Relaxed structures from a DFT study of Ni on Si's site at the C core of the basal 90° Shockley partial in SiC (P63mc)

They can include metastable forms and reference structures, such as a clean host or a free molecule. Learned potentials proposed many of the starting structures, and made any amorphous part.

The defect in the dipole's cell (C448NiSi447), relaxed in r2SCAN:
896
Lattice="19.5527 -20.1928 -1.5565 17.7566 20.1928 1.5522 0 0 12.3107" pbc="T T T"
Ni 8.888 -2.164 -0.089
C 17.58 -17.964 -0.013
Si 19.371 -17.342 -0.009
C 19.455 -15.449 -0.011
Si 15.939 -14.794 -0.01
Si 21.244 -14.824 -0.013
C 15.969 -12.903 -0.011
C 21.283 -12.921 -0.015
Si 14.205 -12.273 -0.01
Si 19.511 -12.287 -0.012
Si 24.853 -12.31 -0.022
C 14.202 -10.399 -0.011
C 19.519 -10.395 -0.012
C 24.865 -10.398 -0.016
Si 12.426 -9.787 -0.011
Si 17.741 -9.764 -0.011
Si 23.083 -9.756 -0.013
Si 28.433 -9.76 -0.018
C 12.406 -7.911 -0.015
C 17.718 -7.871 -0.01
C 23.075 -7.845 -0.011
C 28.442 -7.831 -0.01
Si 8.879 -7.362 -0.025
Si 14.166 -7.279 -0.011
Si 19.487 -7.24 -0.01
Si 24.857 -7.198 -0.01
Si 30.234 -7.205 -0.018
C 8.876 -5.518 -0.04
C 14.122 -5.402 -0.009
C 19.433 -5.35 -0.009
C 24.828 -5.286 -0.004
C 30.261 -5.288 -0.021
Si 10.601 -4.859 -0.009
Si 5.411 -4.818 -0.008
Si 15.867 -4.746 -0.008
Si 21.199 -4.706 -0.01
Si 32.082 -4.689 -0.011
Si 26.618 -4.618 0.03
C 10.587 -2.998 -0.012
C 5.49 -2.931 -0.004
C 15.763 -2.855 -0.004
C 21.083 -2.811 -0.013
C 32.164 -2.783 -0.015
Si 13.974 -2.252 -0.007
Si 3.794 -2.24 0.021
Si 19.263 -2.198 -0.008
Si 24.641 -2.116 0.011
Si 30.376 -2.107 -0.028
C 13.791 -0.364 0.018
C 19.056 -0.312 -0.006
C 36.014 -0.303 -0.005
C 26.563 -2.684 0.091
C 4.063 -0.347 0.071
Si 5.943 0.242 0.126
Si 12.005 0.234 0.052
Si 27.17 0.537 0.371
Si 9.407 0.175 1.194
C 8.047 -3.117 1.418
Si 25.079 0.533 1.403
C 8.967 2.078 1.393
C 20.233 -17.98 1.533
C 22.12 -15.466 1.528
C 16.807 -15.432 1.528
Si 23.92 -14.851 1.518
Si 18.585 -14.808 1.527
C 13.326 -12.882 1.529
C 18.623 -12.911 1.526
C 23.953 -12.939 1.518
Si 16.856 -12.28 1.527
Si 22.178 -12.295 1.524
C 11.548 -10.411 1.529
C 16.858 -10.396 1.527
C 22.19 -10.394 1.526
C 27.539 -10.409 1.52
Si 9.771 -9.811 1.529
Si 15.082 -9.774 1.528
Si 20.407 -9.761 1.527
Si 25.76 -9.754 1.523
C 9.762 -7.949 1.52
C 15.059 -7.891 1.526
C 20.389 -7.861 1.528
C 25.761 -7.832 1.528
Si 11.52 -7.318 1.527
Si 16.82 -7.255 1.528
Si 22.165 -7.225 1.528
Si 27.548 -7.187 1.533
C 6.239 -5.483 1.529
C 11.493 -5.451 1.527
C 16.767 -5.369 1.529
C 22.116 -5.331 1.53
C 27.556 -5.268 1.546
Si 8.012 -4.908 1.49
Si 13.227 -4.784 1.525
Si 18.522 -4.725 1.529
Si 23.89 -4.676 1.532
Si 29.385 -4.655 1.533
C 2.888 -2.873 1.548
C 13.138 -2.893 1.525
C 18.407 -2.832 1.53
C 23.774 -2.782 1.534
C 29.455 -2.759 1.534
Si 6.389 -2.388 1.54
Si 11.355 -2.292 1.535
Si 16.604 -2.215 1.535
Si 21.936 -2.175 1.531
Si 33.119 -2.173 1.528
C 21.692 -0.293 1.528
C 33.362 -0.28 1.502
Si 19.894 0.328 1.537
Si 35.164 0.336 1.525
Si 29.927 0.395 1.525
C 3.355 2.193 1.55
C 14.384 2.18 1.542
C 19.725 2.22 1.539
Si 5.183 2.795 1.541
Si 10.755 2.752 1.502
Si 16.155 2.823 1.54
Si 21.47 2.864 1.538
Si 31.859 2.894 1.545
C 5.25 4.696 1.532
C 10.686 4.655 1.523
C 16.069 4.713 1.539
C 21.396 4.748 1.545
C 31.921 4.78 1.544
Si 7.057 5.306 1.503
Si 12.469 5.315 1.534
Si 17.839 5.356 1.541
Si 28.426 5.458 1.55
C 7.078 7.229 1.523
C 12.443 7.226 1.537
C 17.798 7.251 1.543
C 23.118 7.28 1.549
C 28.426 7.322 1.545
Si 10.655 7.854 1.534
Si 16.014 7.871 1.542
Si 21.342 7.885 1.545
C 10.658 9.773 1.539
C 16.007 9.765 1.544
C 21.328 9.762 1.544
C 26.643 9.774 1.543
Si 14.23 10.403 1.543
Si 19.558 10.395 1.545
Si 24.866 10.378 1.545
C 24.863 12.243 1.543
C 14.252 12.309 1.547
C 19.571 12.286 1.547
Si 16.041 12.93 1.548
Si 21.347 12.896 1.548
Si 27.661 -2.093 1.607
C 11.155 -0.409 1.573
C 1.348 -0.317 1.552
C 16.392 -0.33 1.552
Si 3.156 0.301 1.568
Si 14.573 0.287 1.575
C 30.084 2.288 1.559
C 24.911 2.385 1.551
Si 26.663 2.99 1.603
C 26.665 4.845 1.575
Si 23.147 5.402 1.552
Si 26.65 7.914 1.551
C 16.097 14.824 1.551
C 21.39 14.778 1.55
Si 17.893 15.449 1.553
C 18.007 17.346 1.559
Si 16.259 17.994 1.554
C 28.157 -0.24 1.738
C 6.746 -0.539 1.758
C 8.273 -0.551 2.467
Si 8.787 -2.394 2.906
C 8.879 -5.505 3.044
Si 24.681 -2.12 3.043
C 24.41 -0.238 3
C 30.821 -0.249 3.015
Si 22.554 0.359 3.047
Si 7.939 2.711 2.964
C 7.955 4.636 3.018
C 17.576 -17.964 3.067
Si 19.368 -17.341 3.07
C 19.453 -15.448 3.067
Si 15.95 -14.781 3.068
Si 21.242 -14.823 3.065
C 15.976 -12.896 3.067
C 21.282 -12.92 3.063
Si 14.207 -12.275 3.069
Si 19.51 -12.287 3.066
Si 24.855 -12.312 3.055
C 14.204 -10.402 3.068
C 19.518 -10.395 3.066
C 24.866 -10.399 3.062
Si 12.429 -9.792 3.066
Si 17.739 -9.765 3.067
Si 23.083 -9.756 3.064
Si 28.433 -9.76 3.062
C 12.412 -7.922 3.061
C 17.716 -7.873 3.067
C 23.075 -7.845 3.067
C 28.442 -7.83 3.073
Si 8.882 -7.354 3.06
Si 14.167 -7.281 3.063
Si 19.486 -7.241 3.067
Si 24.857 -7.199 3.067
Si 30.235 -7.205 3.075
C 14.124 -5.402 3.061
C 19.431 -5.352 3.068
C 24.83 -5.289 3.068
C 30.263 -5.288 3.084
Si 5.405 -4.826 3.075
Si 10.608 -4.834 3.056
Si 15.866 -4.745 3.066
Si 21.196 -4.708 3.068
Si 32.089 -4.696 3.075
Si 26.621 -4.621 3.075
C 5.486 -2.947 3.087
C 10.565 -2.938 3.066
C 15.758 -2.851 3.068
C 21.077 -2.816 3.068
C 32.184 -2.802 3.08
C 26.571 -2.688 3.078
Si 3.783 -2.252 3.088
Si 13.963 -2.246 3.076
Si 19.26 -2.199 3.07
Si 30.414 -2.111 3.071
C 3.973 -0.353 3.111
C 13.695 -0.363 3.129
C 19.046 -0.315 3.069
C 36.003 -0.302 3.076
Si 5.767 0.23 3.143
Si 0.506 0.321 3.094
Si 17.248 0.312 3.08
Si 32.565 0.361 3.053
C 6.069 2.124 3.062
C 11.663 2.123 3.076
C 17.071 2.205 3.076
C 22.355 2.246 3.08
C 32.712 2.256 3.077
C 27.528 2.376 3.149
Si 2.489 2.83 3.092
Si 13.455 2.785 3.081
Si 18.826 2.843 3.075
Si 24.071 2.928 3.101
Si 34.486 2.871 3.077
Si 29.278 2.999 3.094
C 13.378 4.683 3.075
C 18.741 4.73 3.079
C 24.031 4.799 3.102
C 29.301 4.851 3.084
Si 9.759 5.277 3.058
Si 15.158 5.336 3.078
Si 20.501 5.373 3.082
Si 25.783 5.443 3.109
Si 31.071 5.437 3.083
C 9.758 7.207 3.07
C 15.122 7.24 3.08
C 20.463 7.261 3.084
C 25.77 7.309 3.094
Si 7.978 7.863 3.065
Si 13.333 7.861 3.079
Si 18.684 7.878 3.082
Si 23.993 7.9 3.089
Si 29.31 7.918 3.084
C 13.332 9.768 3.081
C 18.672 9.764 3.083
C 23.981 9.765 3.084
Si 11.553 10.42 3.079
Si 16.899 10.399 3.083
Si 22.208 10.384 3.085
C 11.569 12.344 3.084
C 16.918 12.297 3.086
C 22.209 12.26 3.086
Si 18.7 12.917 3.087
Si 23.981 12.853 3.083
Si 13.367 12.952 3.084
C 18.753 14.807 3.091
C 13.412 14.852 3.086
Si 20.539 15.425 3.091
Si 15.223 15.467 3.089
C 15.33 17.366 3.091
Si 18.913 17.978 3.099
Si 11.819 0.226 3.175
Si 27.877 0.564 3.444
Si 8.342 0.205 4.287
C 8.055 -3.015 4.517
Si 29.971 0.54 4.473
C 8.797 2.078 4.492
C 20.232 -17.979 4.608
Si 22.039 -17.36 4.61
C 22.12 -15.465 4.602
C 16.805 -15.434 4.607
Si 23.92 -14.85 4.593
Si 18.584 -14.809 4.607
C 13.323 -12.889 4.608
C 18.622 -12.912 4.605
C 23.953 -12.939 4.594
Si 16.856 -12.28 4.607
Si 22.178 -12.295 4.601
C 11.55 -10.411 4.607
C 16.858 -10.396 4.607
C 22.19 -10.394 4.603
C 27.538 -10.409 4.597
Si 9.773 -9.813 4.606
Si 15.082 -9.772 4.606
Si 20.407 -9.76 4.605
Si 25.76 -9.753 4.601
C 9.765 -7.954 4.597
C 15.058 -7.888 4.605
C 20.39 -7.859 4.606
C 25.76 -7.83 4.606
Si 11.524 -7.323 4.595
Si 16.819 -7.254 4.606
Si 22.168 -7.223 4.606
Si 27.544 -7.178 4.612
C 6.255 -5.469 4.608
C 11.504 -5.458 4.587
C 16.766 -5.369 4.606
C 22.123 -5.325 4.607
C 27.534 -5.244 4.625
Si 8.018 -4.876 4.57
Si 13.242 -4.797 4.603
Si 18.521 -4.726 4.607
Si 23.901 -4.669 4.605
Si 29.339 -4.604 4.609
C 2.889 -2.867 4.63
C 13.177 -2.916 4.608
C 18.405 -2.833 4.608
C 23.807 -2.767 4.597
C 29.338 -2.63 4.606
Si 11.41 -2.364 4.625
Si 6.375 -2.309 4.616
Si 16.604 -2.216 4.61
Si 21.947 -2.173 4.6
Si 33.13 -2.174 4.611
C 1.361 -0.318 4.642
C 16.405 -0.33 4.616
C 21.693 -0.294 4.577
C 33.363 -0.282 4.608
Si 14.595 0.288 4.63
Si 19.893 0.327 4.597
Si 35.162 0.337 4.619
Si 25.119 0.386 4.599
C 3.369 2.188 4.633
C 14.399 2.181 4.614
C 19.721 2.22 4.613
C 24.958 2.284 4.632
C 30.142 2.391 4.622
Si 10.684 2.687 4.589
Si 5.203 2.78 4.624
Si 16.163 2.825 4.615
Si 21.463 2.864 4.616
Si 31.893 2.937 4.619
C 10.655 4.621 4.603
C 5.257 4.686 4.611
C 16.073 4.715 4.616
C 21.394 4.749 4.621
C 31.941 4.809 4.62
Si 7.064 5.293 4.581
Si 12.453 5.297 4.611
Si 17.841 5.357 4.618
Si 23.141 5.414 4.628
Si 28.426 5.447 4.633
C 7.08 7.221 4.599
C 12.436 7.217 4.615
C 17.8 7.251 4.62
C 23.114 7.288 4.627
C 28.426 7.315 4.626
Si 10.653 7.855 4.61
Si 16.015 7.871 4.619
Si 21.339 7.887 4.624
Si 26.651 7.912 4.63
C 10.658 9.773 4.616
C 16.007 9.766 4.621
C 21.325 9.763 4.624
C 26.643 9.77 4.622
Si 14.23 10.405 4.62
Si 19.556 10.395 4.624
Si 24.867 10.378 4.623
C 24.864 12.245 4.62
C 14.251 12.312 4.623
C 19.568 12.284 4.626
Si 16.041 12.931 4.625
Si 21.344 12.894 4.626
C 16.096 14.825 4.628
C 21.384 14.774 4.63
Si 17.892 15.45 4.631
C 18.005 17.349 4.637
Si 16.255 17.995 4.632
Si 27.38 -2.065 4.673
C 6.596 -0.409 4.684
Si 3.18 0.296 4.667
Si 26.669 2.972 4.676
C 26.663 4.832 4.651
C 11.026 -0.532 4.823
C 26.894 -0.233 4.799
C 9.488 -0.553 5.504
Si 8.975 -2.387 5.976
C 17.581 -17.964 6.143
Si 19.372 -17.342 6.147
C 19.456 -15.449 6.145
Si 15.939 -14.794 6.145
Si 21.244 -14.824 6.143
C 15.97 -12.904 6.145
C 21.283 -12.921 6.141
Si 14.205 -12.273 6.145
Si 19.511 -12.287 6.143
Si 24.853 -12.309 6.133
C 14.203 -10.4 6.145
C 19.519 -10.395 6.143
C 24.865 -10.398 6.139
Si 12.427 -9.788 6.145
Si 17.74 -9.764 6.144
Si 23.083 -9.755 6.142
Si 28.433 -9.76 6.137
C 12.409 -7.914 6.142
C 17.717 -7.871 6.145
C 23.074 -7.844 6.145
C 28.442 -7.831 6.145
Si 8.882 -7.355 6.13
Si 14.167 -7.28 6.145
Si 19.487 -7.24 6.145
Si 24.857 -7.198 6.145
Si 30.234 -7.205 6.138
C 8.889 -5.506 6.107
C 14.126 -5.403 6.147
C 19.432 -5.35 6.145
C 30.261 -5.288 6.135
Si 10.641 -4.886 6.141
Si 5.409 -4.816 6.143
Si 15.87 -4.747 6.147
Si 21.198 -4.706 6.145
Si 32.082 -4.689 6.145
C 10.653 -3.054 6.146
C 5.489 -2.93 6.147
C 21.082 -2.811 6.142
C 32.165 -2.783 6.14
Si 19.262 -2.198 6.146
Si 30.376 -2.107 6.127
C 19.057 -0.313 6.147
C 24.233 -0.262 6.103
C 30.644 -0.216 6.08
Si 22.489 0.35 6.127
Si 32.498 0.371 6.126
C 11.692 2.125 6.129
Si 7.954 2.724 6.081
Si 13.469 2.797 6.144
C 7.959 4.646 6.118
C 13.384 4.69 6.15
Si 9.76 5.286 6.138
C 9.759 7.212 6.148
Si 7.978 7.864 6.142
C 24.828 -5.286 6.151
Si 26.618 -4.618 6.186
C 15.771 -2.855 6.151
C 26.563 -2.684 6.246
Si 13.987 -2.252 6.152
Si 3.792 -2.24 6.172
Si 24.64 -2.116 6.166
C 13.788 -0.364 6.173
C 4.055 -0.347 6.225
C 36.014 -0.303 6.152
Si 11.995 0.233 6.211
Si 0.502 0.322 6.169
Si 17.244 0.311 6.158
C 6.101 2.139 6.178
C 17.07 2.204 6.156
C 22.346 2.245 6.15
C 32.7 2.257 6.156
C 27.515 2.353 6.228
Si 18.826 2.841 6.155
Si 24.066 2.932 6.155
Si 29.269 2.947 6.177
Si 34.482 2.868 6.159
C 18.742 4.728 6.158
C 24.028 4.801 6.16
C 29.294 4.82 6.17
Si 15.162 5.34 6.153
Si 20.501 5.371 6.161
Si 25.783 5.441 6.183
Si 31.064 5.425 6.161
C 15.125 7.241 6.156
C 20.463 7.26 6.163
C 25.769 7.307 6.171
Si 13.335 7.861 6.153
Si 18.684 7.878 6.161
Si 23.993 7.9 6.167
Si 29.311 7.92 6.162
C 13.334 9.766 6.157
C 18.671 9.764 6.162
C 23.982 9.766 6.163
Si 11.555 10.415 6.157
Si 16.898 10.399 6.161
Si 22.21 10.387 6.162
C 11.574 12.333 6.162
C 16.918 12.298 6.164
C 22.215 12.266 6.163
Si 13.37 12.949 6.164
Si 18.699 12.918 6.165
Si 23.99 12.86 6.16
C 13.418 14.848 6.169
C 18.752 14.808 6.169
Si 20.538 15.428 6.17
Si 15.226 15.466 6.169
C 15.337 17.364 6.173
Si 18.913 17.979 6.18
Si 5.93 0.241 6.271
Si 27.17 0.537 6.526
Si 9.413 0.214 7.335
C 8.076 -3.024 7.525
Si 8.03 -4.873 7.626
Si 25.079 0.533 7.558
C 8.975 2.104 7.556
C 20.234 -17.98 7.689
C 22.121 -15.466 7.683
C 16.807 -15.431 7.683
Si 23.921 -14.851 7.674
Si 18.585 -14.807 7.682
C 13.325 -12.881 7.685
C 18.623 -12.911 7.682
C 23.954 -12.939 7.674
Si 16.856 -12.28 7.682
Si 22.178 -12.295 7.679
C 11.548 -10.408 7.686
C 16.858 -10.396 7.683
C 22.19 -10.394 7.681
C 27.539 -10.408 7.675
Si 9.771 -9.806 7.686
Si 15.082 -9.774 7.684
Si 20.407 -9.761 7.682
Si 25.76 -9.754 7.678
C 9.762 -7.941 7.677
C 15.059 -7.89 7.683
C 20.389 -7.861 7.684
C 25.761 -7.832 7.683
Si 11.525 -7.321 7.688
Si 16.82 -7.255 7.685
Si 22.165 -7.225 7.683
Si 27.548 -7.187 7.689
C 6.258 -5.456 7.681
C 11.505 -5.459 7.691
C 16.767 -5.369 7.686
C 22.116 -5.331 7.685
C 27.556 -5.268 7.701
Si 13.237 -4.784 7.685
Si 18.523 -4.725 7.685
Si 23.89 -4.676 7.687
Si 29.385 -4.656 7.688
C 2.9 -2.872 7.709
C 13.167 -2.893 7.691
C 18.409 -2.832 7.687
C 23.773 -2.782 7.69
C 29.455 -2.759 7.689
Si 6.378 -2.359 7.685
Si 11.398 -2.304 7.674
Si 16.607 -2.216 7.693
Si 21.936 -2.175 7.686
Si 33.119 -2.173 7.684
C 11.161 -0.413 7.732
C 1.35 -0.318 7.709
C 16.398 -0.33 7.705
C 21.692 -0.293 7.683
C 33.363 -0.28 7.657
Si 3.157 0.3 7.725
Si 14.583 0.287 7.725
Si 19.894 0.328 7.692
Si 35.164 0.337 7.681
Si 29.927 0.395 7.68
C 3.357 2.193 7.706
C 14.387 2.181 7.695
C 19.725 2.22 7.694
C 30.084 2.288 7.715
C 24.911 2.385 7.707
Si 5.185 2.796 7.695
Si 10.758 2.765 7.658
Si 16.157 2.824 7.694
Si 21.469 2.864 7.694
Si 31.859 2.895 7.7
C 5.25 4.697 7.687
C 10.691 4.666 7.678
C 16.07 4.714 7.694
C 21.396 4.748 7.7
C 26.666 4.846 7.731
C 31.921 4.78 7.7
Si 7.057 5.309 7.657
Si 12.472 5.32 7.689
Si 17.84 5.356 7.696
Si 23.147 5.402 7.708
Si 28.426 5.458 7.705
C 7.078 7.231 7.678
C 12.445 7.23 7.692
C 17.799 7.251 7.698
C 23.118 7.281 7.706
C 28.426 7.322 7.701
Si 10.655 7.856 7.689
Si 16.014 7.871 7.697
Si 21.342 7.886 7.702
Si 26.65 7.914 7.707
C 10.658 9.774 7.695
C 16.007 9.766 7.699
C 21.328 9.764 7.702
C 26.643 9.774 7.7
Si 14.23 10.403 7.698
Si 19.558 10.395 7.701
Si 24.867 10.381 7.701
C 24.865 12.248 7.698
C 14.252 12.31 7.702
C 19.571 12.286 7.703
Si 16.041 12.93 7.704
Si 21.347 12.897 7.702
C 16.097 14.824 7.708
C 21.389 14.779 7.705
Si 17.894 15.449 7.71
C 18.009 17.346 7.718
Si 16.259 17.994 7.712
Si 27.661 -2.093 7.763
Si 26.663 2.99 7.758
C 6.738 -0.52 7.9
C 28.157 -0.24 7.893
C 8.261 -0.511 8.584
Si 8.813 -2.333 9.065
Si 7.946 2.725 9.116
C 17.576 -17.964 9.222
Si 19.368 -17.341 9.225
C 19.453 -15.448 9.222
Si 15.95 -14.78 9.223
Si 21.242 -14.822 9.22
C 15.976 -12.895 9.223
C 21.282 -12.92 9.218
Si 14.207 -12.275 9.225
Si 19.51 -12.287 9.221
Si 24.855 -12.312 9.211
C 14.204 -10.401 9.224
C 19.519 -10.395 9.222
C 24.866 -10.399 9.217
Si 12.429 -9.79 9.225
Si 17.74 -9.765 9.223
Si 23.083 -9.756 9.22
Si 28.432 -9.759 9.218
C 12.412 -7.919 9.223
C 17.717 -7.873 9.223
C 23.075 -7.845 9.222
C 28.442 -7.83 9.228
Si 8.88 -7.334 9.211
Si 14.168 -7.28 9.222
Si 19.486 -7.241 9.223
Si 24.857 -7.199 9.222
Si 30.235 -7.205 9.23
C 8.875 -5.47 9.193
C 14.125 -5.402 9.223
C 19.431 -5.352 9.224
C 24.83 -5.289 9.223
C 30.263 -5.288 9.239
Si 5.42 -4.819 9.234
Si 10.612 -4.818 9.209
Si 15.868 -4.745 9.226
Si 21.196 -4.708 9.224
Si 32.088 -4.696 9.231
Si 26.621 -4.621 9.23
C 5.525 -2.94 9.249
C 10.573 -2.922 9.201
C 15.764 -2.851 9.231
C 21.077 -2.816 9.224
C 32.184 -2.802 9.235
C 26.571 -2.688 9.233
Si 13.971 -2.246 9.237
Si 19.26 -2.199 9.227
Si 24.681 -2.12 9.199
Si 30.414 -2.111 9.226
C 19.047 -0.315 9.224
C 36.004 -0.301 9.232
C 24.41 -0.238 9.155
C 30.821 -0.249 9.171
Si 17.25 0.312 9.235
Si 22.554 0.359 9.202
Si 32.565 0.361 9.208
C 6.074 2.131 9.219
C 11.672 2.132 9.224
C 17.072 2.205 9.232
C 22.355 2.245 9.235
C 32.712 2.256 9.233
Si 2.489 2.83 9.248
Si 13.46 2.791 9.234
Si 18.826 2.844 9.231
Si 34.486 2.872 9.233
Si 29.278 2.999 9.249
C 7.957 4.645 9.175
C 13.381 4.687 9.23
C 18.742 4.73 9.234
C 29.301 4.851 9.24
Si 9.761 5.283 9.213
Si 15.16 5.339 9.234
Si 20.501 5.373 9.238
Si 31.07 5.437 9.238
C 9.759 7.21 9.226
C 15.123 7.241 9.235
C 20.463 7.262 9.24
C 25.769 7.309 9.25
Si 7.978 7.864 9.221
Si 13.334 7.863 9.234
Si 18.684 7.879 9.238
Si 23.994 7.903 9.244
Si 29.31 7.92 9.24
C 13.332 9.769 9.237
C 18.672 9.765 9.239
C 23.983 9.769 9.24
Si 11.553 10.42 9.235
Si 16.899 10.4 9.239
Si 22.211 10.39 9.24
C 11.569 12.344 9.24
C 16.92 12.298 9.242
C 22.217 12.27 9.241
Si 18.701 12.918 9.243
Si 23.991 12.868 9.236
Si 13.367 12.952 9.24
C 18.757 14.808 9.248
C 13.412 14.852 9.242
Si 20.544 15.426 9.248
Si 15.223 15.468 9.245
C 15.33 17.366 9.247
Si 3.8 -2.249 9.251
C 3.981 -0.351 9.27
C 13.719 -0.36 9.276
Si 5.771 0.24 9.299
Si 11.862 0.235 9.307
Si 0.507 0.321 9.251
C 27.528 2.376 9.305
Si 24.071 2.928 9.256
C 24.031 4.799 9.257
Si 25.783 5.443 9.264
Si 18.919 17.978 9.258
Si 27.877 0.564 9.599
Si 8.351 0.224 10.38
Si 29.971 0.54 10.629
C 8.802 2.089 10.649
Si 23.92 -14.85 10.749
C 23.953 -12.938 10.749
C 9.762 -7.945 10.747
Si 8.039 -4.848 10.747
C 8.092 -2.976 10.666
C 21.693 -0.294 10.733
Si 10.692 2.689 10.741
Si 7.065 5.295 10.738
C 20.232 -17.978 10.762
Si 22.039 -17.359 10.765
C 22.12 -15.464 10.757
C 16.805 -15.433 10.762
Si 18.584 -14.809 10.762
C 13.322 -12.888 10.764
C 18.622 -12.912 10.761
Si 16.856 -12.28 10.762
Si 22.178 -12.295 10.756
C 11.548 -10.409 10.762
C 16.858 -10.396 10.762
C 22.19 -10.394 10.758
C 27.539 -10.41 10.753
Si 9.772 -9.808 10.758
Si 15.082 -9.772 10.762
Si 20.408 -9.76 10.76
Si 25.76 -9.754 10.756
C 15.058 -7.888 10.762
C 20.391 -7.859 10.761
C 25.76 -7.83 10.762
Si 11.519 -7.31 10.754
Si 16.82 -7.254 10.762
Si 22.168 -7.223 10.761
Si 27.544 -7.178 10.767
C 6.268 -5.454 10.767
C 11.49 -5.438 10.752
C 16.767 -5.369 10.764
C 22.123 -5.325 10.762
C 27.534 -5.244 10.78
Si 13.236 -4.791 10.761
Si 18.522 -4.726 10.764
Si 23.902 -4.669 10.761
Si 29.339 -4.604 10.764
C 2.897 -2.866 10.784
C 13.158 -2.914 10.767
C 18.407 -2.833 10.766
C 23.808 -2.767 10.753
C 29.337 -2.63 10.761
Si 6.397 -2.284 10.806
Si 11.38 -2.34 10.772
Si 16.606 -2.216 10.769
Si 21.948 -2.173 10.756
Si 33.13 -2.174 10.766
Si 27.379 -2.064 10.829
C 6.619 -0.394 10.846
C 1.364 -0.317 10.798
C 16.408 -0.33 10.773
C 33.363 -0.282 10.763
Si 3.184 0.297 10.825
Si 14.602 0.29 10.784
Si 19.892 0.327 10.754
Si 35.161 0.338 10.774
Si 25.119 0.386 10.754
C 3.37 2.188 10.789
C 14.401 2.183 10.77
C 19.721 2.22 10.769
C 24.959 2.284 10.788
C 30.142 2.391 10.778
Si 5.204 2.781 10.781
Si 16.164 2.827 10.77
Si 21.463 2.864 10.771
Si 31.892 2.937 10.774
Si 26.669 2.972 10.832
C 10.658 4.622 10.758
C 5.258 4.687 10.767
C 16.074 4.716 10.771
C 21.394 4.75 10.776
C 26.663 4.832 10.806
C 31.941 4.809 10.775
Si 12.455 5.299 10.766
Si 17.842 5.357 10.774
Si 23.141 5.415 10.783
Si 28.426 5.447 10.788
C 7.081 7.222 10.756
C 12.437 7.218 10.77
C 17.8 7.252 10.776
C 23.114 7.289 10.782
C 28.426 7.316 10.781
Si 10.653 7.856 10.766
Si 16.015 7.872 10.774
Si 21.34 7.89 10.779
Si 26.651 7.914 10.785
C 10.658 9.774 10.772
C 16.007 9.767 10.776
C 21.328 9.767 10.779
C 26.642 9.774 10.776
Si 14.23 10.406 10.775
Si 19.558 10.397 10.779
Si 24.868 10.385 10.778
C 14.252 12.313 10.778
C 19.573 12.287 10.781
C 24.867 12.256 10.775
Si 16.041 12.931 10.78
Si 21.349 12.899 10.781
C 16.097 14.826 10.783
C 21.395 14.781 10.786
Si 17.894 15.451 10.786
C 18.007 17.35 10.792
Si 16.256 17.995 10.788
C 11.083 -0.498 10.92
C 26.894 -0.233 10.954
C 9.612 -0.564 11.446
C 30.644 -0.216 12.235
Si 7.952 2.72 12.234
C 24.233 -0.262 12.258
Si 0.502 0.322 12.324
Si 17.243 0.312 12.316
Si 22.489 0.35 12.283
Si 32.498 0.372 12.281
C 6.101 2.14 12.336
C 11.694 2.123 12.285
C 17.069 2.205 12.313
C 22.346 2.245 12.306
C 32.7 2.257 12.311
Si 13.47 2.798 12.3
Si 18.826 2.841 12.311
Si 24.066 2.933 12.31
Si 29.269 2.947 12.332
Si 34.482 2.868 12.314
C 7.96 4.643 12.275
C 13.384 4.69 12.305
C 18.742 4.729 12.313
C 24.028 4.801 12.315
C 29.294 4.82 12.325
Si 9.761 5.282 12.293
Si 15.162 5.34 12.308
Si 20.501 5.372 12.316
Si 25.783 5.441 12.338
Si 31.063 5.426 12.316
C 9.759 7.21 12.303
C 15.124 7.241 12.312
C 20.463 7.26 12.317
C 25.769 7.308 12.325
Si 7.978 7.863 12.298
Si 13.335 7.86 12.309
Si 18.684 7.878 12.316
Si 23.993 7.901 12.321
Si 29.31 7.921 12.318
C 13.334 9.766 12.312
C 18.672 9.765 12.317
C 23.983 9.767 12.316
Si 11.555 10.415 12.312
Si 16.899 10.4 12.316
Si 22.212 10.39 12.318
C 11.574 12.333 12.317
C 16.919 12.298 12.319
C 22.22 12.272 12.319
Si 13.369 12.949 12.319
Si 18.701 12.919 12.32
Si 23.996 12.869 12.318
C 13.418 14.848 12.324
C 18.756 14.809 12.323
Si 20.543 15.429 12.326
Si 15.226 15.466 12.323
C 15.337 17.365 12.327
Si 18.918 17.98 12.334
C 27.515 2.353 12.383
